Relaxed structures from a DFT study of a Ga vacancy near the interface of Al2O3 on GaN(0001)

They can include metastable forms and reference structures, such as a clean host or a free molecule. Learned potentials proposed many of the starting structures, and made any amorphous part.

A periodic cell (Al52Ga74H4N75O79, net moment 3 μB), relaxed in HSE06:
284
Lattice="11.4785 0 0 -0.4415 11.47 0 -0.3313 -0.3754 23.6772" pbc="T T T"
N 7.865 5.491 0.028
N 0.798 10.082 0.043
N 8.743 2.454 0.113
N 2.516 4 0.054
N 10.954 4.782 0.126
N 6.962 8.559 0.141
N 6.542 0.171 0.237
N 0.336 1.683 0.196
N 4.751 6.259 0.166
N 3.909 9.354 0.193
N 1.696 7.057 0.26
N 10.047 7.829 0.294
N 9.157 10.887 0.281
Ga 5.161 1.481 0.669
Ga 2.158 2.193 0.698
Ga 7.356 3.735 0.661
Ga 4.309 4.465 0.695
Ga 6.548 6.746 0.73
Ga 10.478 3.007 0.771
Ga 1.228 5.245 0.795
Ga 9.576 6.002 0.8
Ga 0.353 8.347 0.842
Ga 5.665 9.826 0.827
Ga 2.552 10.617 0.753
Ga 10.97 11.331 0.799
Ga 8.303 0.727 0.851
Ga 3.499 7.556 0.886
Ga 8.684 9.081 0.883
N 4.248 4.257 2.62
N 5.189 1.442 2.664
N 2.102 2.202 2.672
N 10.503 2.974 2.724
N 7.405 3.725 2.671
N 1.219 5.269 2.74
N 6.746 6.854 2.656
N 2.541 10.64 2.715
N 10.955 11.374 2.742
N 8.291 0.694 2.779
N 9.615 6.014 2.753
N 3.388 7.62 2.767
N 0.342 8.329 2.776
N 8.722 9.101 2.808
N 5.645 9.869 2.765
Ga 3.43 0.944 3.341
Ga 5.678 3.199 3.349
Ga 6.51 0.187 3.369
Ga 0.349 1.693 3.358
Ga 8.736 2.479 3.372
Ga 2.502 3.983 3.372
Ga 10.945 4.752 3.387
Ga 7.859 5.466 3.38
Ga 1.704 7.046 3.396
Ga 10.056 7.807 3.389
Ga 6.946 8.615 3.422
Ga 3.869 9.338 3.377
Ga 0.802 10.107 3.398
Ga 9.185 10.889 3.398
N 6.519 0.187 5.32
N 3.422 0.95 5.304
N 0.344 1.696 5.318
N 8.739 2.475 5.329
N 5.649 3.225 5.296
N 2.529 3.988 5.32
N 10.943 4.751 5.343
N 7.853 5.515 5.319
N 10.054 7.811 5.343
N 3.864 9.379 5.334
N 0.782 10.111 5.347
N 9.184 10.888 5.348
N 1.649 7.047 5.351
N 6.966 8.604 5.354
N 4.755 6.304 5.537
Ga 4.301 4.47 5.915
Ga 3.396 7.608 5.946
Ga 11.391 -0.08 5.994
Ga 8.288 0.686 5.965
Ga 5.185 1.445 5.952
Ga 2.097 2.202 5.977
Ga 10.508 2.966 5.981
Ga 7.408 3.739 5.965
Ga 1.221 5.271 5.996
Ga 9.618 6.028 5.971
Ga 6.569 6.816 5.952
Ga 0.336 8.328 5.987
Ga 8.749 9.102 5.978
Ga 5.627 9.879 5.969
Ga 2.539 10.643 5.975
N 8.292 0.675 7.918
N 5.173 1.456 7.897
N 2.093 2.206 7.937
N 10.518 2.957 7.942
N 7.412 3.745 7.908
N 4.309 4.511 7.868
N 9.607 6.025 7.92
N 6.548 6.822 7.9
N 3.416 7.587 7.908
N 0.342 8.319 7.943
N 8.764 9.098 7.927
N 5.63 9.889 7.913
N 2.529 10.639 7.925
N -0.076 -0.089 7.95
N 1.214 5.265 7.965
Ga 8.738 2.457 8.543
Ga 5.633 3.238 8.507
Ga 2.566 3.984 8.545
Ga 4.764 6.309 8.477
Ga 6.978 8.627 8.52
Ga 3.859 9.375 8.543
Ga 6.511 0.209 8.559
Ga 3.419 0.938 8.585
Ga 0.346 1.674 8.631
Ga 10.903 4.752 8.583
Ga 7.845 5.532 8.563
Ga 1.671 7.063 8.579
Ga 10.063 7.794 8.588
Ga 0.788 10.089 8.614
Ga 9.194 10.886 8.58
N 5.629 3.262 10.431
N 4.782 6.325 10.404
N 6.988 8.676 10.45
N 6.486 0.257 10.506
N 3.396 0.933 10.539
N 8.74 2.463 10.477
N 2.599 3.983 10.505
N 7.813 5.539 10.522
N 10.068 7.758 10.541
N 3.851 9.384 10.482
N 9.217 10.892 10.527
N 0.343 1.641 10.627
N 10.874 4.75 10.556
N 1.696 7.035 10.562
N 0.801 10.023 10.579
Ga 1.222 5.222 11.007
Ga 10.473 2.935 11.145
Ga 7.39 3.724 11.051
Ga 4.376 4.565 11.069
Ga 6.51 6.878 11.067
Ga 3.491 7.593 11.08
Ga 8.774 9.115 11.093
Ga 5.63 9.93 11.062
Ga 8.28 0.68 11.17
Ga 5.144 1.529 11.168
Ga 2.121 2.221 11.202
Ga 2.537 10.62 11.21
Ga 9.533 6.027 11.275
Ga 0.338 8.241 11.255
Ga -0.51 11.275 11.298
H 8.323 0.645 12.709
O 1.093 5.034 12.837
O 6.591 7.395 12.83
O 4.79 1.945 12.939
O 7.312 3.373 12.872
O 4.761 4.78 12.918
O 3.891 7.513 12.88
O 9.081 8.967 12.921
O 5.332 10.001 12.877
O 1.837 2.464 13.04
O 10.393 3.009 13.081
O 9.036 6.141 13.135
O -0.243 10.712 13.094
O 2.557 10.839 13.095
O 0.227 7.855 13.163
Al 5.598 3.309 13.745
Al 8.148 7.679 13.662
Al 0.51 3.593 13.789
Al 5.301 8.388 13.803
Al 8.719 2.907 13.885
Al 4.033 6.08 13.911
Al 0.836 6.381 13.941
Al 4.164 10.893 13.942
Al 10.574 9.208 14.069
Al 1.131 11.137 14.312
Al 2.842 2.399 14.522
O 8.654 1.335 14.75
O -0.289 5.236 14.829
O 2.433 6.202 14.753
O 6.972 8.626 14.848
Al 9.338 5.743 14.916
O 5.53 0.475 15.007
O 4.121 3.585 15.002
O 4.258 9.423 14.974
O 5.088 6.869 15.053
O 9.641 7.63 15.103
O 3.044 0.747 15.219
O 0.421 0.782 15.181
O 6.655 2.979 15.221
O 8.967 4.028 15.177
O 0.708 9.623 15.234
O 9.447 10.254 15.214
Al 10.147 0.51 15.367
O 1.357 3.143 15.351
Al 7.022 1.175 15.583
O 7.526 5.948 15.664
Al 7.968 9.642 15.933
Al 6.503 7.33 16.12
Al 7.459 4.226 16.286
Al 4.499 0.841 16.497
Al 2.426 6.494 16.501
O 7.256 11.094 16.545
Al 0.629 1.982 16.636
Al -0.156 5.078 16.632
Al 4.341 3.955 16.73
Al 4.073 9.16 16.662
O 10.329 1.463 16.831
O 2.591 8.218 16.838
O 0.747 6.518 16.877
Al 0.972 9.08 16.886
O 9.731 5.829 16.956
Al 9.613 7.612 17.023
O 7.967 8.282 17.079
O 6.149 1.435 17.198
O 3.814 2.363 17.29
O 5.328 8.054 17.349
O 5.918 4.516 17.37
O 3.224 5.212 17.41
O 10.762 8.901 17.436
O 0.013 3.569 17.505
O 3.978 10.754 17.459
O 8.506 3.823 17.767
Al 9.548 2.455 18.024
Al 7.143 0.358 18.066
O 1.503 1.398 18.127
O 1.545 9.847 18.47
O 8.493 1.176 18.746
Al 9.061 5.359 18.693
Al 3.296 2.317 18.978
O 9.692 7.217 18.996
Al 5.066 7.682 19.064
Al 10.275 9.311 19.117
Al 1.531 -0.025 19.205
Al 5.888 4.639 19.198
O 5.905 10.793 19.246
O -0.633 11.026 19.311
Al 0.304 3.472 19.377
O 2.134 3.677 19.362
O 10.706 4.963 19.438
Al 2.925 5.322 19.371
O 4.644 6.014 19.415
O 3.739 8.813 19.416
O 8.684 10.121 19.364
Al 4.087 10.648 19.359
O 10.552 2.203 19.492
O 1.667 6.643 19.453
O 3.389 0.596 19.597
Al 9.858 0.503 19.679
O 4.806 3.274 19.672
O 7.534 5.203 19.702
Al 1.935 8.447 19.651
Al -0.205 6.666 19.815
O 6.489 8.104 19.94
Al 7.112 9.692 19.867
O 0.107 8.499 20.081
O 1.579 -0.288 21.137
O 6.74 2.1 21.337
O 0.526 3.625 21.301
O 3.044 5.136 21.297
O 3.97 10.614 21.323
O 9.32 0.63 21.411
O 3.401 2.278 21.54
Al 5.242 2.94 21.547
O 5.803 4.777 21.526
O 2.035 8.647 21.469
O 8.963 3.857 21.582
Al 7.602 5.129 21.643
O 10.772 6.313 21.554
O 7.243 9.76 21.634
Al 3.161 0.449 21.679
O 8.017 6.921 21.725
O 4.826 7.641 21.741
O 10.029 9.26 21.747
Al 2.228 3.638 21.841
Al 0.477 9.589 21.774
Al 8.348 2.135 21.902
Al 10.605 4.518 21.921
Al 6.629 8.073 21.884
Al 4.473 5.898 21.975
Al 3.656 8.997 22.021
Al 9.625 7.524 22.146
Al 8.767 10.476 22.139
H 6.247 -0.238 22.895
H -0.02 1.288 22.855
H 1.378 6.716 22.92
N 5.267 2.856 23.631
N 3.093 0.508 23.655

A periodic cell (Al52Ga74H4N75O79, net moment 1 μB), relaxed in HSE06:
284
Lattice="11.4785 0 0 -0.4415 11.47 0 -0.3313 -0.3754 23.6772" pbc="T T T"
N 7.866 5.49 0.028
N 0.795 10.084 0.042
N 8.742 2.454 0.112
N 2.514 4.001 0.053
N 10.953 4.782 0.123
N 6.962 8.56 0.139
N 6.542 0.171 0.236
N 0.335 1.684 0.196
N 4.75 6.26 0.169
N 1.679 7.057 0.239
N 3.909 9.368 0.174
N 10.042 7.83 0.293
N 9.156 10.887 0.281
Ga 5.162 1.482 0.674
Ga 2.155 2.195 0.7
Ga 7.357 3.735 0.667
Ga 4.306 4.456 0.688
Ga 6.557 6.747 0.725
Ga 2.547 10.627 0.743
Ga 10.476 3.006 0.772
Ga 1.224 5.239 0.794
Ga 9.576 6.001 0.804
Ga 3.483 7.57 0.775
Ga 0.341 8.353 0.837
Ga 5.668 9.828 0.824
Ga 10.966 11.334 0.801
Ga 8.303 0.729 0.853
Ga 8.683 9.084 0.885
N 4.243 4.236 2.613
N 5.19 1.438 2.665
N 2.102 2.201 2.672
N 10.504 2.972 2.724
N 7.404 3.726 2.672
N 1.223 5.264 2.739
N 6.765 6.859 2.651
N 3.255 7.741 2.679
N 2.538 10.639 2.709
N 10.955 11.373 2.742
N 8.293 0.693 2.78
N 9.62 6.012 2.754
N 0.342 8.334 2.772
N 8.723 9.102 2.808
N 5.649 9.864 2.762
Ga 6.516 0.191 3.378
Ga 3.431 0.951 3.351
Ga 0.349 1.692 3.368
Ga 8.735 2.48 3.379
Ga 5.681 3.198 3.367
Ga 2.503 3.975 3.396
Ga 10.94 4.745 3.397
Ga 7.862 5.465 3.397
Ga 1.63 7.024 3.434
Ga 10.047 7.805 3.4
Ga 6.953 8.613 3.445
Ga 3.886 9.409 3.412
Ga 0.797 10.114 3.409
Ga 9.185 10.889 3.408
N 6.519 0.186 5.323
N 3.424 0.942 5.306
N 0.349 1.695 5.322
N 8.741 2.473 5.331
N 5.648 3.225 5.302
N 2.535 3.987 5.329
N 10.944 4.751 5.346
N 7.854 5.516 5.324
N 10.061 7.811 5.346
N 3.868 9.371 5.338
N 0.784 10.109 5.35
N 4.76 6.304 5.362
N 1.657 7.044 5.356
N 6.969 8.6 5.363
N 9.187 10.884 5.352
Ga 4.328 4.554 5.897
Ga 6.488 6.788 5.929
Ga 3.463 7.544 5.931
Ga 11.392 -0.081 6.001
Ga 8.289 0.684 5.971
Ga 5.184 1.455 5.959
Ga 2.107 2.207 5.985
Ga 10.51 2.965 5.987
Ga 7.406 3.742 5.968
Ga 1.227 5.263 6.006
Ga 9.61 6.028 5.978
Ga 0.345 8.325 5.999
Ga 8.746 9.093 5.988
Ga 5.634 9.874 5.979
Ga 2.543 10.634 5.987
N 8.294 0.673 7.921
N 5.176 1.452 7.902
N 2.095 2.202 7.942
N 10.519 2.955 7.945
N 7.415 3.742 7.911
N 4.31 4.504 7.871
N 9.611 6.023 7.924
N 6.554 6.821 7.9
N 3.417 7.586 7.907
N 0.345 8.318 7.949
N 8.768 9.097 7.933
N 5.633 9.887 7.919
N 2.531 10.636 7.931
N -0.074 -0.091 7.955
N 1.217 5.263 7.97
Ga 8.737 2.457 8.545
Ga 5.629 3.241 8.505
Ga 2.578 3.982 8.544
Ga 4.769 6.304 8.46
Ga 6.979 8.614 8.518
Ga 3.86 9.364 8.543
Ga 6.511 0.207 8.563
Ga 3.423 0.936 8.589
Ga 0.35 1.673 8.634
Ga 10.906 4.751 8.586
Ga 7.841 5.536 8.559
Ga 1.681 7.062 8.578
Ga 10.066 7.791 8.591
Ga 0.791 10.087 8.619
Ga 9.195 10.884 8.584
N 5.632 3.259 10.434
N 4.784 6.325 10.4
N 6.488 0.256 10.51
N 3.398 0.931 10.544
N 8.742 2.462 10.48
N 2.6 3.981 10.508
N 7.816 5.537 10.523
N 10.071 7.758 10.544
N 6.991 8.675 10.451
N 3.853 9.383 10.485
N 9.219 10.892 10.531
N 0.346 1.641 10.63
N 10.876 4.748 10.559
N 1.697 7.033 10.565
N 0.804 10.023 10.584
Ga 1.225 5.221 11.006
Ga 10.475 2.934 11.145
Ga 7.391 3.724 11.05
Ga 4.379 4.566 11.063
Ga 6.51 6.876 11.061
Ga 3.495 7.588 11.076
Ga 8.774 9.114 11.092
Ga 5.632 9.927 11.059
Ga 8.282 0.679 11.172
Ga 5.146 1.529 11.17
Ga 2.124 2.221 11.204
Ga 2.541 10.618 11.211
Ga 9.533 6.025 11.272
Ga 0.341 8.239 11.254
Ga -0.508 11.275 11.298
H 8.328 0.646 12.713
O 1.094 5.034 12.839
O 6.59 7.392 12.829
O 4.791 1.943 12.945
O 7.314 3.373 12.875
O 4.762 4.779 12.918
O 3.889 7.51 12.881
O 9.081 8.969 12.923
O 5.337 9.997 12.877
O 1.837 2.462 13.045
O 10.394 3.008 13.083
O 9.036 6.142 13.136
O -0.242 10.714 13.098
O 2.56 10.843 13.1
O 0.227 7.859 13.168
Al 5.599 3.312 13.741
Al 8.146 7.679 13.657
Al 0.511 3.592 13.787
Al 5.301 8.383 13.798
Al 8.723 2.907 13.883
Al 4.032 6.077 13.911
Al 0.836 6.382 13.939
Al 4.171 10.889 13.936
Al 10.575 9.21 14.066
Al 1.133 11.142 14.311
Al 2.842 2.404 14.524
O 8.653 1.338 14.755
O -0.292 5.242 14.83
O 2.431 6.204 14.757
O 6.972 8.623 14.849
Al 9.337 5.744 14.912
O 5.528 0.471 15.009
O 4.117 3.593 15.002
O 4.257 9.419 14.971
O 5.086 6.865 15.056
O 9.642 7.628 15.107
O 0.419 0.786 15.18
O 3.038 0.756 15.23
O 6.649 2.981 15.225
O 8.968 4.027 15.178
O 0.712 9.63 15.238
O 9.448 10.253 15.216
Al 10.146 0.509 15.367
O 1.353 3.149 15.356
Al 7.018 1.176 15.582
O 7.527 5.947 15.668
Al 7.968 9.641 15.931
Al 6.502 7.328 16.118
Al 7.461 4.225 16.285
Al 4.496 0.842 16.494
Al 2.424 6.492 16.504
O 7.255 11.093 16.544
Al 0.627 1.98 16.634
Al -0.159 5.072 16.629
Al 4.344 3.958 16.728
Al 4.071 9.158 16.657
O 10.33 1.454 16.837
O 2.589 8.216 16.846
O 0.751 6.501 16.896
Al 0.975 9.09 16.888
O 9.731 5.828 16.964
Al 9.613 7.612 17.018
O 7.968 8.284 17.081
O 6.146 1.433 17.198
O 3.816 2.367 17.291
O 5.919 4.519 17.372
O 3.23 5.216 17.418
O 5.326 8.054 17.35
O 10.767 8.896 17.439
O -0.001 3.565 17.509
O 3.975 10.752 17.457
O 8.504 3.822 17.77
Al 9.552 2.456 18.023
Al 7.145 0.359 18.063
O 1.502 1.404 18.13
O 1.549 9.852 18.474
O 8.493 1.177 18.747
Al 9.061 5.359 18.694
Al 3.292 2.32 18.974
O 9.693 7.22 19.004
Al 5.066 7.683 19.063
Al 10.272 9.306 19.117
Al 1.529 -0.021 19.206
Al 5.89 4.638 19.194
O 5.905 10.793 19.243
O -0.633 11.023 19.313
Al 0.302 3.469 19.378
O 2.132 3.679 19.366
Al 2.924 5.324 19.369
O 4.646 6.016 19.428
O 3.741 8.815 19.431
O 8.684 10.12 19.367
Al 4.087 10.655 19.351
O 10.551 2.201 19.497
O 10.702 4.961 19.451
O 1.668 6.645 19.462
O 3.387 0.601 19.596
Al 9.857 0.502 19.677
O 4.805 3.277 19.674
O 7.533 5.203 19.705
Al 1.934 8.448 19.651
Al -0.204 6.667 19.815
O 6.487 8.105 19.942
Al 7.111 9.693 19.866
O 0.108 8.502 20.084
O 1.579 -0.283 21.139
O 6.739 2.097 21.337
O 0.525 3.621 21.304
O 3.042 5.138 21.302
O 3.976 10.628 21.319
O 9.319 0.63 21.411
O 3.402 2.281 21.543
Al 5.243 2.938 21.545
O 5.805 4.774 21.535
O 2.035 8.653 21.469
O 8.962 3.855 21.583
Al 7.604 5.127 21.642
O 10.776 6.316 21.558
O 7.241 9.762 21.634
Al 3.161 0.455 21.675
O 8.017 6.92 21.725
O 4.827 7.641 21.748
O 10.028 9.26 21.748
Al 2.227 3.638 21.838
Al 0.474 9.592 21.768
Al 8.347 2.134 21.901
Al 10.603 4.518 21.915
Al 6.631 8.073 21.881
Al 4.479 5.896 21.963
Al 3.662 9.01 21.995
Al 9.625 7.524 22.144
Al 8.765 10.476 22.138
H 6.248 -0.234 22.895
H -0.02 1.289 22.854
H 1.322 6.703 22.898
N 5.268 2.856 23.63
N 3.093 0.513 23.654

A periodic cell (Al52Ga74H4N75O79, charge -1, net moment 2 μB), relaxed in HSE06:
284
Lattice="11.4785 0 0 -0.4415 11.47 0 -0.3313 -0.3754 23.6772" pbc="T T T"
N 7.868 5.488 0.023
N 0.797 10.082 0.044
N 8.745 2.45 0.113
N 2.513 4 0.056
N 10.955 4.779 0.131
N 6.962 8.557 0.138
N 6.542 0.17 0.238
N 0.336 1.681 0.2
N 4.752 6.256 0.154
N 1.683 7.054 0.245
N 3.91 9.363 0.18
N 10.046 7.826 0.295
N 9.158 10.882 0.284
Ga 5.163 1.491 0.689
Ga 2.16 2.202 0.72
Ga 7.351 3.732 0.673
Ga 6.545 6.738 0.728
Ga 10.477 3.001 0.781
Ga 4.309 4.449 0.783
Ga 1.233 5.234 0.808
Ga 9.575 5.995 0.811
Ga 3.496 7.552 0.792
Ga 0.348 8.348 0.844
Ga 5.669 9.826 0.831
Ga 2.552 10.627 0.751
Ga 10.969 11.333 0.808
Ga 8.302 0.726 0.858
Ga 8.682 9.077 0.89
N 4.277 4.367 2.641
N 6.771 6.858 2.647
N 5.2 1.423 2.668
N 2.087 2.191 2.678
N 10.497 2.966 2.729
N 7.399 3.718 2.668
N 1.222 5.256 2.745
N 3.265 7.737 2.689
N 2.539 10.636 2.714
N 10.952 11.366 2.747
N 8.295 0.686 2.782
N 9.618 6.006 2.759
N 0.345 8.328 2.777
N 8.725 9.096 2.812
N 5.654 9.858 2.767
Ga 3.435 0.963 3.34
Ga 5.606 3.257 3.321
Ga 2.598 3.995 3.349
Ga 6.511 0.195 3.376
Ga 0.354 1.694 3.367
Ga 8.721 2.481 3.376
Ga 10.951 4.737 3.395
Ga 7.85 5.454 3.39
Ga 1.644 7.011 3.429
Ga 10.049 7.798 3.399
Ga 6.953 8.606 3.446
Ga 3.888 9.405 3.413
Ga 0.8 10.11 3.409
Ga 9.185 10.886 3.408
N 6.52 0.187 5.327
N 3.424 0.946 5.304
N 0.347 1.696 5.326
N 8.74 2.474 5.333
N 5.645 3.231 5.292
N 2.54 3.991 5.318
N 10.945 4.752 5.349
N 7.853 5.519 5.324
N 10.062 7.811 5.348
N 3.867 9.38 5.344
N 4.765 6.331 5.434
N 1.659 7.047 5.359
N 6.974 8.605 5.368
N 0.785 10.11 5.353
N 9.188 10.886 5.355
Ga 5.186 1.468 5.944
Ga 4.329 4.563 5.872
Ga 6.496 6.795 5.94
Ga 3.46 7.556 5.943
Ga -0.084 -0.077 5.997
Ga 8.288 0.687 5.966
Ga 2.111 2.221 5.968
Ga 10.509 2.966 5.98
Ga 7.394 3.742 5.954
Ga 1.237 5.259 5.991
Ga 9.61 6.025 5.971
Ga 0.347 8.324 5.995
Ga 8.748 9.096 5.986
Ga 5.635 9.878 5.978
Ga 2.545 10.644 5.981
N 8.295 0.676 7.921
N 5.176 1.455 7.898
N 2.095 2.207 7.937
N 10.519 2.957 7.945
N 7.415 3.745 7.907
N 4.31 4.505 7.87
N 9.613 6.025 7.923
N 6.565 6.827 7.916
N 3.41 7.598 7.925
N 8.77 9.101 7.935
N 5.633 9.889 7.923
N 2.531 10.642 7.932
N -0.073 -0.089 7.956
N 1.218 5.266 7.968
N 0.343 8.321 7.95
Ga 4.769 6.307 8.441
Ga 8.735 2.462 8.537
Ga 5.627 3.246 8.495
Ga 2.581 3.986 8.535
Ga 6.981 8.619 8.519
Ga 3.859 9.371 8.544
Ga 6.51 0.211 8.555
Ga 3.423 0.944 8.581
Ga 0.353 1.677 8.626
Ga 10.909 4.753 8.577
Ga 7.844 5.536 8.557
Ga 1.678 7.064 8.576
Ga 10.066 7.793 8.586
Ga 0.792 10.09 8.614
Ga 9.196 10.888 8.579
N 5.631 3.261 10.431
N 4.784 6.327 10.395
N 6.488 0.258 10.507
N 3.398 0.936 10.542
N 8.74 2.464 10.477
N 2.599 3.983 10.507
N 7.817 5.537 10.525
N 10.071 7.759 10.545
N 6.992 8.679 10.455
N 3.854 9.389 10.49
N 9.22 10.894 10.53
N 0.346 1.643 10.629
N 10.876 4.75 10.556
N 1.695 7.035 10.569
N 0.805 10.025 10.583
Ga 7.389 3.726 11.047
Ga 1.224 5.221 11.001
Ga 10.474 2.936 11.138
Ga 4.378 4.57 11.055
Ga 6.51 6.878 11.054
Ga 3.496 7.59 11.068
Ga 8.775 9.117 11.09
Ga 5.633 9.932 11.059
Ga 8.282 0.682 11.166
Ga 5.147 1.532 11.163
Ga 2.124 2.225 11.201
Ga 2.541 10.623 11.209
Ga 9.534 6.025 11.269
Ga 0.341 8.242 11.252
Ga -0.507 11.278 11.293
H 8.327 0.651 12.706
O 1.088 5.032 12.837
O 6.588 7.389 12.827
O 4.801 1.933 12.943
O 7.31 3.377 12.875
O 4.751 4.774 12.92
O 3.888 7.512 12.878
O 9.078 8.968 12.923
O 5.34 9.999 12.879
O 1.837 2.464 13.047
O 10.389 3.007 13.081
O 9.035 6.141 13.138
O -0.243 10.71 13.093
O 2.56 10.847 13.103
O 0.225 7.859 13.17
Al 5.595 3.308 13.741
Al 8.144 7.677 13.654
Al 0.504 3.591 13.785
Al 5.3 8.381 13.795
Al 8.717 2.906 13.88
Al 4.028 6.079 13.906
Al 0.83 6.379 13.937
Al 4.172 10.888 13.935
Al 10.572 9.208 14.063
Al 1.128 11.146 14.307
Al 2.83 2.406 14.535
O 8.643 1.336 14.75
O -0.297 5.239 14.828
O 2.427 6.204 14.753
O 6.97 8.62 14.848
Al 9.332 5.742 14.915
O 5.516 0.471 15.016
O 4.115 3.582 15.011
O 4.256 9.417 14.971
O 5.084 6.864 15.052
O 9.64 7.628 15.107
O 0.405 0.793 15.16
O 3.024 0.761 15.239
O 6.645 2.979 15.226
O 8.964 4.024 15.177
O 0.708 9.638 15.239
O 9.443 10.25 15.211
Al 10.135 0.506 15.359
O 1.342 3.151 15.358
Al 7.01 1.175 15.584
O 7.521 5.942 15.668
Al 7.966 9.637 15.932
Al 6.499 7.324 16.117
Al 7.458 4.22 16.291
Al 4.486 0.842 16.504
Al 2.42 6.487 16.503
O 7.25 11.09 16.542
Al 0.617 1.966 16.63
Al -0.165 5.059 16.628
Al 4.346 3.952 16.738
Al 4.067 9.154 16.658
O 10.319 1.437 16.832
O 2.579 8.215 16.836
O 0.749 6.483 16.898
Al 0.973 9.102 16.89
O 9.726 5.825 16.955
Al 9.614 7.609 17.022
O 7.967 8.278 17.078
O 6.145 1.43 17.201
O 3.816 2.364 17.311
O 5.323 8.051 17.347
O 5.922 4.511 17.382
O 3.234 5.217 17.41
O 10.767 8.897 17.438
O -0.023 3.546 17.502
O 3.972 10.748 17.455
O 8.508 3.817 17.768
Al 9.565 2.456 18.021
Al 7.149 0.358 18.065
O 1.478 1.377 18.107
O 1.547 9.85 18.474
O 8.497 1.177 18.744
Al 9.065 5.355 18.692
Al 3.334 2.332 19.014
O 9.695 7.217 18.994
Al 5.066 7.681 19.064
Al 10.272 9.302 19.121
Al 1.528 -0.02 19.203
Al 5.898 4.641 19.214
O 5.904 10.792 19.241
O 2.136 3.675 19.338
O -0.634 11.016 19.323
Al 0.309 3.466 19.378
O 10.714 4.963 19.426
Al 2.926 5.321 19.371
O 4.647 6.013 19.416
O 3.739 8.813 19.416
O 8.68 10.117 19.352
Al 4.084 10.651 19.354
O 10.557 2.196 19.499
O 1.673 6.644 19.458
O 3.386 0.598 19.585
Al 9.858 0.5 19.679
O 4.821 3.275 19.685
O 7.546 5.204 19.703
Al 1.935 8.447 19.652
Al -0.201 6.662 19.812
O 6.491 8.102 19.935
Al 7.112 9.691 19.866
O 0.109 8.494 20.08
O 1.581 -0.285 21.138
O 6.75 2.103 21.326
O 0.535 3.631 21.294
O 3.048 5.129 21.29
O 3.97 10.622 21.314
O 9.319 0.624 21.41
O 3.395 2.278 21.522
O 5.813 4.781 21.517
O 2.037 8.653 21.467
Al 5.255 2.939 21.581
O 8.973 3.854 21.581
O 10.772 6.309 21.55
O 7.245 9.758 21.63
Al 3.158 0.453 21.69
Al 7.612 5.127 21.654
O 8.02 6.923 21.721
O 4.825 7.642 21.732
O 10.028 9.257 21.742
Al 0.477 9.593 21.776
Al 8.353 2.134 21.907
Al 2.233 3.64 21.864
Al 10.612 4.513 21.932
Al 6.63 8.071 21.886
Al 4.478 5.891 21.972
Al 3.662 9.006 22.007
Al 9.628 7.52 22.149
Al 8.767 10.473 22.145
H 6.248 -0.235 22.897
H -0.017 1.286 22.859
H 1.334 6.699 22.905
N 5.268 2.859 23.617
N 3.094 0.513 23.655
